Relaxed surfaces of Bi13O20 (P23)

Miller indices refer to the conventional cell with roughly a = 10.2 Å. A slab's termination, or an adsorbate's site, needn't be the most stable one. Unless it was free, the lattice is the bulk crystal's, which may come from another functional.

A (221) slab (78 Bi and 120 O atoms), relaxed in r2SCAN+rVV10 with the first 85 atoms held:
198
Lattice="14.4773 0 0 7.2386 21.7159 0 0 0 26.6315" pbc="T T F"
O 12.558 17.588 11.142
O 9.158 6.705 11.211
Bi 8.634 19.627 11.216
O 4.614 1.75 11.34
O 9.863 1.75 11.34
O 14.477 6.457 11.273
Bi 9.474 8.763 11.288
O 9.978 21.349 11.447
Bi 10.854 5.336 11.478
O 4.486 4.996 11.637
O 13.671 10.663 11.585
O 15.279 16.07 11.644
Bi 19.256 17.853 11.718
Bi 18.051 21.467 11.744
Bi 6.051 7.017 11.782
O 16.247 8.989 11.868
O 1.632 3.738 12.043
O 12.846 3.738 12.043
O 19.946 19.777 12.067
O 17.203 18.395 12.282
Bi 14.477 4.826 12.427
Bi 13.082 8.338 12.435
O 4.659 13.022 12.433
Bi 8.303 15.527 12.376
Bi 13.413 15.53 12.369
O 9.81 18.441 12.444
Bi 12.242 19.236 12.375
O 11.761 12.878 12.547
Bi 1.163 1.236 12.638
Bi 9.625 12.081 12.621
O 14.477 19.091 12.577
O 14.477 13.591 12.706
O 12.562 0.711 12.849
O 7.239 11.487 12.835
O 7.239 0.612 12.884
Bi 8.577 2.685 12.93
O 16.392 11.542 12.925
Bi 16.705 13.591 12.917
O 9.991 4.462 13.149
O 2.659 6.598 13.054
O 11.819 6.598 13.054
Bi 3.665 10.101 13.181
O 11.738 9.822 13.338
O 6.437 15.492 13.279
O 8.045 20.901 13.339
Bi 4.852 0.939 13.424
Bi 13.314 11.818 13.419
Bi 3.623 4.626 13.485
O 9.011 13.828 13.574
O 5.403 8.428 13.701
O 9.074 8.428 13.701
O 5.466 2.897 13.781
O 2.717 1.512 13.983
Bi 12.25 2.3 14.143
Bi 7.239 9.652 14.133
Bi 5.9 13.128 14.103
O 11.906 17.839 14.147
Bi 15.525 20.424 14.055
Bi 20.668 20.394 14.141
O 9.818 1.553 14.161
O 18.99 17.701 14.244
O 14.477 2.167 14.307
O 14.477 5.37 14.35
Bi 8.426 6.124 14.306
Bi 16.937 16.925 14.343
O 7.239 18.428 14.452
O 5.319 5.524 14.554
Bi 15.873 7.563 14.628
O 9.158 16.357 14.624
O 14.477 16.109 14.686
Bi 9.474 18.414 14.7
O 4.614 11.401 14.752
O 9.863 11.401 14.752
O 17.217 9.285 14.859
Bi 10.854 14.987 14.891
O 18.963 14.647 15.049
O 13.671 20.314 14.997
O 8.04 4.005 15.056
Bi 12.017 5.789 15.13
Bi 10.812 9.403 15.157
Bi 6.051 16.668 15.194
O 16.247 18.641 15.28
O 12.708 7.713 15.479
O 12.846 13.39 15.455
O 16.109 13.39 15.455
Bi 1.132 1.195 7.416
O 1.507 3.295 7.352
O 18.706 19.927 7.439
O 11.659 20.124 7.395
Bi 9.841 19.092 7.561
O 7.029 18.492 7.857
Bi 16.511 20.763 7.97
O 13.644 1.094 8.091
O 11.462 17.416 8.137
Bi 18.084 17.607 8.099
O 16.255 18.725 8.076
O 14.382 20.941 8.354
Bi 13.132 19.147 8.457
O 9.191 20.926 8.541
Bi 20.242 20.27 8.732
O 8.838 15.715 8.765
O 5.574 15.793 8.775
O 4.263 3.294 8.93
Bi 7.235 16.883 9.025
Bi 2.262 3.792 9.204
Bi 8.35 6.131 9.241
Bi 9.578 2.368 9.315
Bi 8.282 13.267 9.3
O 11.587 3.188 9.393
O 1.779 1.724 9.47
O 5.741 12.573 9.535
O 9.58 18.425 9.629
Bi 3.652 0.281 9.658
O 17.076 16.616 9.727
O 19.025 18.68 9.707
O 6.462 5.942 9.835
Bi 15.479 14.715 9.755
O 7.407 1.878 9.868
O 14.468 12.729 9.927
Bi 10.828 16.65 9.922
O 11.831 0.235 9.978
Bi 13.116 1.986 9.988
O 8.969 4.287 9.964
O 8.206 11.266 10.128
O 16.475 20.828 10.142
O 12.281 20.149 10.158
Bi 12.213 12.833 10.301
O 12.859 14.826 10.357
Bi 5.649 3.454 10.488
O 10.007 13.495 10.528
Bi 5.067 14.231 10.55
Bi 14.373 21.67 10.598
O 16.915 13.572 10.743
Bi 15.603 11.008 10.828
Bi 15.726 18.157 10.828
O 11.623 8.184 10.943
Bi 6.336 10.824 10.878
O 7.266 14.218 10.933
Bi 2.502 7.216 11.042
O 4.44 8.085 11.05
O 7.246 8.683 10.952
O 7.168 17.41 10.973
O 2.762 6.403 15.617
O 10.048 6.366 15.575
Bi 5.013 7.322 15.564
O 7.176 7.297 15.615
Bi 6.161 3.452 15.702
Bi 15.394 3.435 15.774
O 12.005 0.934 15.852
Bi 14.532 14.541 15.893
Bi 13.074 18.025 15.908
O 4.551 0.892 15.969
O 7.268 1.491 16.043
O 12.641 10.425 16.013
O 7.128 10.666 16.033
Bi 2.386 -0.001 16.178
Bi 15.816 10.827 16.195
Bi 9.433 1.592 16.268
O 16.843 16.098 16.383
O 11.872 16.194 16.419
O 7.236 21.003 16.446
O 16.498 21.263 16.489
O 13.513 3.275 16.588
Bi 8.885 12.247 16.636
O 10.102 14.118 16.58
Bi 18.3 19.952 16.601
O 15.341 8.699 16.677
O 11.652 19.537 16.652
Bi 5.032 10.822 16.841
Bi 13.28 21.452 16.766
O 1.285 1.647 16.902
Bi 18.055 14.159 16.911
O 20.296 18.181 17.214
O 17.402 11.352 17.315
O 8.875 18.471 17.286
Bi 13.461 1.128 17.39
Bi 13.421 8.858 17.366
Bi 12.404 12.078 17.403
O 5.453 12.799 17.367
O 10.473 11.203 17.574
O 14.45 15.07 17.796
O 5.16 15.432 17.809
Bi 8.501 15.966 17.776
O 14.209 10.872 17.945
Bi 15.997 17.143 18.035
O 17.644 18.561 18.041
Bi 7.084 19.658 18.072
O 19.515 20.824 18.099
O 9.876 21.113 18.169
O 8.108 13.815 18.377
Bi 12.087 15.807 18.53
O 12.729 17.727 18.477
Bi 10.603 19.112 18.467
O 10.113 16.476 18.94
Bi 19.259 17.223 18.987
Bi 6.263 14.105 19.199
O 17.362 16.131 19.176
O 7.08 16.11 19.418

A (100) slab (26 Bi and 40 O atoms), relaxed in r2SCAN+rVV10 with the first 31 atoms held:
66
Lattice="10.237 0 0 0 10.237 0 0 0 25.9535" pbc="T T F"
O 5.222 1.367 10.891
O 5.015 8.87 10.891
O 0.103 3.739 10.989
O 10.134 6.498 10.989
O 3.263 3.263 11.646
O 6.974 6.974 11.646
Bi 10.072 1.809 11.698
Bi 1.851 5.012 11.716
Bi 8.386 5.225 11.716
Bi 0.165 8.428 11.698
O 2.605 0.103 12.123
O 7.632 10.134 12.123
O 6.416 3.821 12.204
O 3.821 6.416 12.204
Bi 3.332 1.851 13.395
O 8.87 2.508 13.398
O 1.367 7.729 13.398
Bi 6.905 8.386 13.395
Bi 5.118 5.118 13.502
Bi 6.905 1.851 13.609
O 1.367 2.508 13.606
O 8.87 7.729 13.606
Bi 3.332 8.386 13.609
O 3.821 3.821 14.8
O 6.416 6.416 14.8
O 7.632 0.103 14.882
O 2.605 10.134 14.882
Bi 0.165 1.809 15.306
Bi 8.386 5.012 15.288
Bi 1.851 5.225 15.288
Bi 10.072 8.428 15.306
O 8.91 1.144 7.536
O 1.327 9.093 7.536
Bi 0 0 8.454
O 6.436 2.451 8.605
Bi 8.382 3.124 8.611
Bi 1.855 7.113 8.611
O 3.801 7.786 8.605
O 1.111 1.096 9.737
O 9.125 9.141 9.737
O 7.539 4.728 9.916
O 2.698 5.509 9.916
Bi 6.955 0.13 10.119
Bi 3.282 10.107 10.119
Bi 5.323 3.364 10.232
Bi 4.914 6.873 10.232
O 8.351 1.884 10.378
O 1.886 8.353 10.378
O 6.919 3.336 15.368
O 3.318 6.901 15.368
O 4.992 1.336 16.113
O 10.124 3.708 16.089
O 0.113 6.529 16.089
O 5.245 8.901 16.113
Bi 4.999 3.395 16.634
Bi 5.238 6.842 16.634
Bi 3.355 0.161 16.792
O 1.805 1.771 16.766
O 8.432 8.466 16.766
Bi 6.882 10.076 16.792
O 2.604 4.784 17.22
O 7.633 5.453 17.22
Bi 1.931 3.186 18.331
Bi 8.305 7.05 18.331
O 3.822 2.433 18.382
O 6.415 7.804 18.382
